Relaxed crystal structures

PdZrTe (P4/nmm), relaxed in r2SCAN:
{"group": "P4/nmm", "origin": 2, "cell": {"a": 3.935, "c": 8.346}, "sites": [["Pd", "2a", 0.75, 0.25, 0], ["Zr", "2c", 0.25, 0.25, 0.2371], ["Te", "2c", 0.25, 0.25, 0.627]]}

Zr2RuPd2Pb2 (I4/mmm), relaxed in r2SCAN:
{"group": "I4/mmm", "cell": {"a": 3.331, "c": 26.339}, "sites": [["Ru", "2a", 0, 0, 0], ["Zr", "4e", 0, 0, 0.4381], ["Pd", "4e", 0, 0, 0.1185], ["Pb", "4e", 0, 0, 0.3065]]}

Zr2RuPd2Bi2 (I4/mmm), relaxed in r2SCAN:
{"group": "I4/mmm", "cell": {"a": 3.367, "c": 26.716}, "sites": [["Ru", "2a", 0, 0, 0], ["Zr", "4e", 0, 0, 0.4403], ["Pd", "4e", 0, 0, 0.1157], ["Bi", "4e", 0, 0, 0.3147]]}

PdBi2 (I4/mmm), relaxed in r2SCAN:
{"group": "I4/mmm", "cell": {"a": 3.382, "c": 13.238}, "sites": [["Pd", "2a", 0, 0, 0], ["Bi", "4e", 0, 0, 0.3671]]}

Zr2OsPd2Cd2 (I4/mmm), relaxed in r2SCAN:
{"group": "I4/mmm", "cell": {"a": 3.3, "c": 23.367}, "sites": [["Os", "2a", 0, 0, 0], ["Zr", "4e", 0, 0, 0.4301], ["Pd", "4e", 0, 0, 0.1381], ["Cd", "4e", 0, 0, 0.2914]]}

Zr2OsPd2Tl2 (I4/mmm), relaxed in r2SCAN:
{"group": "I4/mmm", "cell": {"a": 3.323, "c": 25.379}, "sites": [["Os", "2a", 0, 0, 0], ["Zr", "4e", 0, 0, 0.4358], ["Pd", "4e", 0, 0, 0.1242], ["Tl", "4e", 0, 0, 0.2996]]}

PdTl2 (I4/mmm), relaxed in r2SCAN:
{"group": "I4/mmm", "cell": {"a": 3.376, "c": 12.169}, "sites": [["Pd", "2a", 0, 0, 0], ["Tl", "4e", 0, 0, 0.3585]]}

Zr6Pd7Sn10 (C222), relaxed in r2SCAN:
{"group": "C222", "cell": {"a": 49.819, "b": 6.371, "c": 6.364}, "sites": [["Pd", "2a", 0, 0, 0], ["Pd", "2c", 0.5, 0, 0.5], ["Pd", "4e", 0.5637, 0, 0], ["Pd", "4f", 0.0637, 0, 0.5], ["Pd", "4e", 0.1278, 0, 0], ["Pd", "4f", 0.6274, 0, 0.5], ["Pd", "4e", 0.6912, 0, 0], ["Pd", "4f", 0.1916, 0, 0.5], ["Zr", "8l", 0.0319, 0.2499, 0.25], ["Zr", "8l", 0.0953, 0.2498, 0.7501], ["Zr", "8l", 0.1599, 0.2505, 0.2523], ["Sn", "8l", 0.0318, 0.2501, 0.7499], ["Sn", "8l", 0.0958, 0.2499, 0.2498], ["Sn", "8l", 0.1589, 0.2499, 0.7503], ["Sn", "8l", 0.2221, 0.1714, 0.1663], ["Sn", "8l", 0.2211, 0.3283, 0.6708]]}

Zr5Pd6Sn9 (P2221), relaxed in r2SCAN:
{"group": "P222_1", "cell": {"a": 21.72, "b": 6.366, "c": 6.373}, "sites": [["Zr", "2c", 0, 0.25, 0.25], ["Sn", "2c", 0, 0.7501, 0.25], ["Pd", "2a", 0.0731, 0, 0], ["Pd", "2b", 0.927, 0.5, 0], ["Zr", "4e", 0.1456, 0.2501, 0.7502], ["Sn", "4e", 0.1466, 0.2502, 0.2499], ["Pd", "2b", 0.2199, 0.5, 0], ["Pd", "2a", 0.7809, 0, 0], ["Zr", "4e", 0.2935, 0.2476, 0.2505], ["Sn", "4e", 0.2914, 0.2504, 0.75], ["Pd", "2a", 0.3661, 0, 0], ["Pd", "2b", 0.6345, 0.5, 0], ["Sn", "4e", 0.4361, 0.3339, 0.1711], ["Sn", "4e", 0.4338, 0.1701, 0.6713]]}

Zr5Pd6Sn6Sb3 (P2221), relaxed in PBEsol:
{"group": "P222_1", "cell": {"a": 21.765, "b": 6.331, "c": 6.335}, "sites": [["Zr", "2c", 0, 0.2502, 0.25], ["Sb", "2c", 0, 0.7502, 0.25], ["Pd", "2a", 0.0715, 0, 0], ["Pd", "2b", 0.9286, 0.5, 0], ["Zr", "4e", 0.1444, 0.2505, 0.7503], ["Sn", "4e", 0.1451, 0.2501, 0.2498], ["Pd", "2b", 0.217, 0.5, 0], ["Pd", "2a", 0.7837, 0, 0], ["Zr", "4e", 0.2896, 0.2496, 0.2519], ["Sn", "4e", 0.2895, 0.2502, 0.7495], ["Pd", "2a", 0.3616, 0, 0], ["Pd", "2b", 0.6369, 0.5, 0], ["Sb", "4e", 0.4275, 0.3319, 0.1643], ["Sn", "4e", 0.4335, 0.1673, 0.6658]]}

Zr2OsPd2Hg2 (I4/mmm), relaxed in r2SCAN:
{"group": "I4/mmm", "cell": {"a": 3.331, "c": 23.514}, "sites": [["Os", "2a", 0, 0, 0], ["Zr", "4e", 0, 0, 0.4308], ["Pd", "4e", 0, 0, 0.1329], ["Hg", "4e", 0, 0, 0.2942]]}

Zr2IrPd2Cd2 (I4/mmm), relaxed in r2SCAN:
{"group": "I4/mmm", "cell": {"a": 3.401, "c": 22.012}, "sites": [["Ir", "2a", 0, 0, 0], ["Zr", "4e", 0, 0, 0.429], ["Pd", "4e", 0, 0, 0.1393], ["Cd", "4e", 0, 0, 0.2892]]}

Zr5Pd6Sn9 (R3m), relaxed in r2SCAN:
{"group": "R3m", "cell": {"a": 4.494, "c": 79.153}, "sites": [["Zr", "3a", 0, 0, 0.0714], ["Zr", "3a", 0, 0, 0.2104], ["Zr", "3a", 0, 0, 0.3584], ["Zr", "3a", 0, 0, 0.4975], ["Zr", "3a", 0, 0, 0.7844], ["Pd", "3a", 0, 0, 0.0367], ["Pd", "3a", 0, 0, 0.1758], ["Pd", "3a", 0, 0, 0.4627], ["Pd", "3a", 0, 0, 0.6023], ["Pd", "3a", 0, 0, 0.7496], ["Pd", "3a", 0, 0, 0.8888], ["Sn", "3a", 0, 0, 0.0022], ["Sn", "3a", 0, 0, 0.141], ["Sn", "3a", 0, 0, 0.282], ["Sn", "3a", 0, 0, 0.428], ["Sn", "3a", 0, 0, 0.5665], ["Sn", "3a", 0, 0, 0.7149], ["Sn", "3a", 0, 0, 0.8541], ["Sn", "3a", 0, 0, 0.3192], ["Sn", "3a", 0, 0, 0.9244]]}

Zr5Pd6Sn9 (Pnna), relaxed in r2SCAN:
{"group": "Pnna", "cell": {"a": 6.37, "b": 6.372, "c": 43.344}, "sites": [["Zr", "4d", 0.5002, 0.25, 0.25], ["Zr", "8e", 0.5, 0.7499, 0.3229], ["Zr", "8e", 0.4979, 0.25, 0.3965], ["Pd", "4c", 0.25, 0, 0.2866], ["Pd", "4c", 0.25, 0, 0.7866], ["Pd", "4c", 0.25, 0, 0.6398], ["Pd", "4c", 0.25, 0, 0.1399], ["Pd", "4c", 0.25, 0, 0.4336], ["Pd", "4c", 0.25, 0, 0.9337], ["Sn", "4d", 0.0001, 0.25, 0.25], ["Sn", "8e", 0.5001, 0.2497, 0.3233], ["Sn", "8e", 0.5011, 0.7501, 0.3966], ["Sn", "8e", 0.5841, 0.1688, 0.467], ["Sn", "8e", 0.4132, 0.6689, 0.4686]]}
